Relaxed point defects in Y2Ni7 (R-3m)

Each is one defect in a periodic cell, named by the atoms that it adds and removes. Nearby atoms may have rearranged, and its site needn't be the most stable one. Unless it was free, the lattice is the bulk crystal's, which may come from another functional.

One interstitial H atom (HNi42Y12, net moment 11 μB), relaxed in r2SCAN with the lattice free:
55
Lattice="0 8.4952 0.0007 -7.3576 -12.7428 -0.0011 0 -2.8307 11.9898" pbc="T T T"
Y -7.356 -9.901 0.7
Y -4.914 -5.672 0.704
Y -2.442 -1.424 0.704
H -7.356 -7.081 1.387
Ni -6.086 -7.815 2.095
Ni -7.356 -5.614 2.095
Ni -6.129 -3.527 2.065
Ni -3.691 -3.547 2.066
Ni -4.893 -1.426 2.065
Ni -3.665 0.701 2.066
Ni -1.226 0.72 2.065
Ni -2.463 2.821 2.066
Ni -1.269 4.928 2.096
Ni -7.356 -12.717 4.033
Ni -4.878 -8.511 4.034
Ni -7.356 -7.08 4.044
Ni -2.477 -4.264 4.034
Ni -4.904 -2.834 4.018
Ni -2.452 1.413 4.018
Y -7.356 -9.902 4.163
Y -4.913 -5.671 4.174
Y -2.442 -1.423 4.175
Ni -7.356 -14.154 5.994
Ni -6.125 -7.79 5.992
Ni -2.455 -5.668 5.996
Ni -6.129 -3.539 5.997
Ni -3.681 -3.542 5.999
Ni -1.231 -3.543 5.992
Ni -4.9 -1.42 5.997
Ni -3.675 0.705 6
Ni -1.227 0.709 5.997
Y -7.356 -9.909 7.77
Y -4.906 -5.666 7.814
Y -2.449 -1.418 7.814
Ni -7.356 -12.738 7.969
Ni -4.902 -8.5 7.969
Ni -7.356 -7.079 7.955
Ni -2.454 -4.252 7.969
Ni -4.903 -2.833 7.963
Ni -2.452 1.414 7.964
Ni -7.356 -14.156 9.913
Ni -6.127 -12.044 9.912
Ni -4.895 -9.911 9.913
Ni -6.125 -7.781 9.908
Ni -3.681 -7.79 9.918
Ni -2.46 -5.663 9.914
Ni -3.674 -3.543 9.918
Ni -1.231 -3.533 9.908
Ni -1.228 0.698 9.914
Y -7.356 -9.91 11.169
Y -4.904 -5.665 11.282
Y -2.451 -1.417 11.283
Ni -7.356 -15.559 11.979
Ni -2.465 -7.088 11.982
Ni -4.89 -2.841 11.982
